Relaxed structures: Pm-3m MgPd(100) on P4/nmm HfSiS(001)

5 cells of MgPd(100) on 4 of HfSiS(001), with [02-1] along [100]; the film is strained by +0.1% and +0.1% in the plane and +0.1% along its normal. The learned potential PET-MAD placed the film on the substrate, for up to three pairs of terminations. DFT then relaxed up to 6 Å on each side of the interface, with the rest of the substrate held and the rest of the film rigid, and the same atoms of each slab alone.

The interface (16 Hf, 20 Mg, 20 Pd, 16 S and 16 Si atoms), relaxed in r2SCAN+rVV10:
88
Lattice="7.0297 0 0 0 7.0297 0 0 0 40.32" pbc="T T F"
S 1.757 0.002 6.701
S 5.272 0.002 6.701
S 1.757 3.517 6.701
S 5.272 3.517 6.701
Hf 0 1.759 7.676
Hf 3.515 1.759 7.676
Hf 0 5.274 7.676
Hf 3.515 5.274 7.676
Si 3.511 0.001 9.788
Si 7.026 0.001 9.788
Si 1.756 1.758 9.789
Si 5.271 1.758 9.789
Si 3.511 3.516 9.788
Si 7.026 3.516 9.788
Si 1.756 5.273 9.789
Si 5.271 5.273 9.789
Hf 1.757 0 11.912
Hf 5.272 0 11.912
Hf 1.757 3.515 11.912
Hf 5.272 3.515 11.912
S 0 1.757 12.801
S 3.515 1.757 12.801
S 0 5.272 12.801
S 3.515 5.272 12.801
S 1.757 0 14.734
S 5.272 0 14.734
S 1.757 3.515 14.734
S 5.272 3.515 14.734
Hf 0 1.757 15.623
Hf 3.515 1.757 15.623
Hf 0 5.272 15.623
Hf 3.515 5.272 15.623
Si 3.516 0 17.773
Si 7.026 0.001 17.773
Si 1.754 1.754 17.772
Si 5.271 1.755 17.773
Si 3.518 3.511 17.771
Si 7.026 3.516 17.772
Si 1.759 5.275 17.771
Si 5.272 5.275 17.773
Hf 1.756 0.001 19.899
Hf 5.273 0.001 19.909
Hf 1.757 3.514 19.888
Hf 5.269 3.513 19.899
S 3.486 1.747 20.824
S 7.022 1.79 20.829
S 3.518 5.247 20.806
S 0.027 5.274 20.812
Pd 3.088 0.697 22.922
Pd 5.889 2.027 22.911
Pd 1.626 3.485 22.911
Pd 0.191 6.248 22.949
Pd 4.41 4.925 22.958
Mg 0.951 1.366 24.375
Mg 3.74 2.788 24.377
Mg 6.547 4.153 24.386
Mg 2.316 5.588 24.389
Mg 5.148 6.996 24.421
Pd 3.037 0.658 25.959
Pd 5.842 2.068 25.958
Pd 1.63 3.473 25.961
Pd 4.449 4.88 25.961
Pd 0.224 6.295 25.96
Mg 0.925 1.371 27.54
Mg 3.735 2.769 27.54
Mg 6.556 4.18 27.541
Mg 2.335 5.579 27.541
Mg 5.144 6.989 27.548
Pd 3.036 0.663 29.13
Pd 5.848 2.069 29.13
Pd 1.63 3.475 29.13
Pd 4.442 4.881 29.13
Pd 0.224 6.287 29.13
Mg 0.927 1.367 30.684
Mg 3.739 2.772 30.684
Mg 6.551 4.178 30.684
Mg 2.333 5.584 30.684
Mg 5.145 6.99 30.684
Pd 3.035 0.664 32.295
Pd 5.847 2.07 32.295
Pd 1.629 3.476 32.295
Pd 4.441 4.882 32.295
Pd 0.223 6.288 32.295
Mg 0.922 1.369 33.757
Mg 3.734 2.775 33.757
Mg 6.546 4.181 33.757
Mg 2.328 5.587 33.757
Mg 5.14 6.993 33.757

The strained slab of Pm-3m MgPd(100) alone (20 Mg and 20 Pd atoms), relaxed in r2SCAN+rVV10:
40
Lattice="7.0297 0 0 0 7.0297 0 0 0 24" pbc="T T F"
Pd 3.028 0.662 6.59
Pd 5.838 2.066 6.591
Pd 1.623 3.471 6.59
Pd 4.434 4.877 6.59
Pd 0.214 6.284 6.59
Mg 0.919 1.362 7.985
Mg 3.731 2.769 7.987
Mg 6.543 4.174 7.985
Mg 2.325 5.581 7.984
Mg 5.136 6.986 7.986
Pd 3.028 0.66 9.603
Pd 5.84 2.066 9.603
Pd 1.621 3.472 9.603
Pd 4.433 4.878 9.603
Pd 0.216 6.284 9.602
Mg 0.919 1.363 11.146
Mg 3.73 2.769 11.147
Mg 6.542 4.175 11.147
Mg 2.325 5.581 11.146
Mg 5.137 6.987 11.146
Pd 3.028 0.66 12.726
Pd 5.839 2.066 12.726
Pd 1.622 3.472 12.726
Pd 4.433 4.878 12.726
Pd 0.216 6.284 12.726
Mg 0.919 1.364 14.28
Mg 3.731 2.769 14.28
Mg 6.543 4.175 14.28
Mg 2.325 5.581 14.28
Mg 5.137 6.987 14.28
Pd 3.027 0.661 15.891
Pd 5.839 2.067 15.891
Pd 1.621 3.473 15.891
Pd 4.433 4.879 15.891
Pd 0.215 6.285 15.891
Mg 0.914 1.366 17.353
Mg 3.726 2.772 17.353
Mg 6.538 4.178 17.353
Mg 2.32 5.584 17.353
Mg 5.132 6.99 17.353

The interface (16 Hf, 20 Mg, 20 Pd, 16 S and 16 Si atoms), relaxed in r2SCAN+rVV10:
88
Lattice="7.0297 0 0 0 7.0297 0 0 0 40.32" pbc="T T F"
S 1.757 0.002 6.529
S 5.272 0.002 6.529
S 1.757 3.517 6.529
S 5.272 3.517 6.529
Hf 0 1.759 7.504
Hf 3.515 1.759 7.504
Hf 0 5.274 7.504
Hf 3.515 5.274 7.504
Si 3.511 0.001 9.616
Si 7.026 0.001 9.616
Si 1.756 1.758 9.617
Si 5.271 1.758 9.617
Si 3.511 3.516 9.616
Si 7.026 3.516 9.616
Si 1.756 5.273 9.617
Si 5.271 5.273 9.617
Hf 1.757 0 11.741
Hf 5.272 0 11.741
Hf 1.757 3.515 11.741
Hf 5.272 3.515 11.741
S 0 1.757 12.63
S 3.515 1.757 12.63
S 0 5.272 12.63
S 3.515 5.272 12.63
S 1.757 0 14.562
S 5.272 0 14.562
S 1.757 3.515 14.562
S 5.272 3.515 14.562
Hf 0 1.757 15.451
Hf 3.515 1.757 15.451
Hf 0 5.272 15.451
Hf 3.515 5.272 15.451
Si 3.514 0.002 17.604
Si 1.757 1.757 17.603
Si 5.269 1.756 17.602
Si 0 3.513 17.601
Si 3.514 3.517 17.602
Si 1.76 5.275 17.603
Si 5.273 5.273 17.602
Si 0.001 7.029 17.602
Hf 1.755 0.002 19.707
Hf 5.275 0 19.703
Hf 1.755 3.518 19.702
Hf 5.274 3.513 19.7
S 7.012 1.743 20.712
S 3.489 1.78 20.743
S 0.014 5.253 20.716
S 3.543 5.292 20.745
Mg 6.61 0.936 23.088
Mg 2.412 2.279 23.073
Mg 0.953 5.12 23.081
Mg 3.771 6.51 23.054
Mg 5.185 3.741 23.166
Pd 1.683 0.191 24.594
Pd 5.871 5.864 24.648
Pd 4.514 1.592 24.663
Pd 0.295 3.032 24.655
Pd 3.051 4.394 24.661
Mg 6.619 0.918 26.236
Mg 2.389 2.29 26.231
Mg 5.191 3.725 26.236
Mg 0.957 5.139 26.234
Mg 3.769 6.518 26.228
Pd 1.679 0.2 27.822
Pd 4.496 1.603 27.814
Pd 0.278 3.021 27.816
Pd 3.073 4.414 27.814
Pd 5.887 5.837 27.816
Mg 6.597 0.906 29.43
Mg 2.379 2.312 29.43
Mg 5.191 3.717 29.43
Mg 0.974 5.123 29.43
Mg 3.785 6.529 29.43
Pd 1.679 0.204 30.96
Pd 4.49 1.61 30.96
Pd 0.273 3.016 30.96
Pd 3.084 4.422 30.96
Pd 5.896 5.828 30.96
Mg 6.597 0.905 32.565
Mg 2.379 2.311 32.565
Mg 5.191 3.717 32.565
Mg 0.973 5.123 32.565
Mg 3.785 6.529 32.565
Pd 1.676 0.203 33.958
Pd 4.487 1.609 33.958
Pd 0.27 3.015 33.958
Pd 3.082 4.421 33.958
Pd 5.893 5.827 33.958

The strained slab of Pm-3m MgPd(100) alone (20 Mg and 20 Pd atoms), relaxed in r2SCAN+rVV10:
40
Lattice="7.0297 0 0 0 7.0297 0 0 0 24" pbc="T T F"
Mg 6.593 0.908 6.628
Mg 2.375 2.314 6.628
Mg 5.187 3.719 6.628
Mg 0.969 5.125 6.628
Mg 3.78 6.531 6.628
Pd 1.672 0.204 8.082
Pd 4.484 1.61 8.082
Pd 0.267 3.016 8.083
Pd 3.078 4.422 8.083
Pd 5.89 5.828 8.082
Mg 6.593 0.907 9.679
Mg 2.376 2.313 9.679
Mg 5.188 3.719 9.679
Mg 0.969 5.125 9.679
Mg 3.781 6.531 9.679
Pd 1.672 0.204 11.25
Pd 4.484 1.609 11.25
Pd 0.267 3.015 11.249
Pd 3.079 4.422 11.249
Pd 5.89 5.828 11.25
Mg 6.593 0.906 12.828
Mg 2.375 2.312 12.828
Mg 5.187 3.718 12.828
Mg 0.969 5.124 12.828
Mg 3.781 6.53 12.828
Pd 1.674 0.205 14.359
Pd 4.486 1.611 14.359
Pd 0.268 3.017 14.359
Pd 3.08 4.423 14.359
Pd 5.892 5.829 14.359
Mg 6.593 0.906 15.964
Mg 2.375 2.312 15.964
Mg 5.187 3.718 15.964
Mg 0.969 5.124 15.964
Mg 3.781 6.53 15.964
Pd 1.671 0.204 17.357
Pd 4.483 1.61 17.357
Pd 0.266 3.016 17.357
Pd 3.077 4.422 17.357
Pd 5.889 5.828 17.357
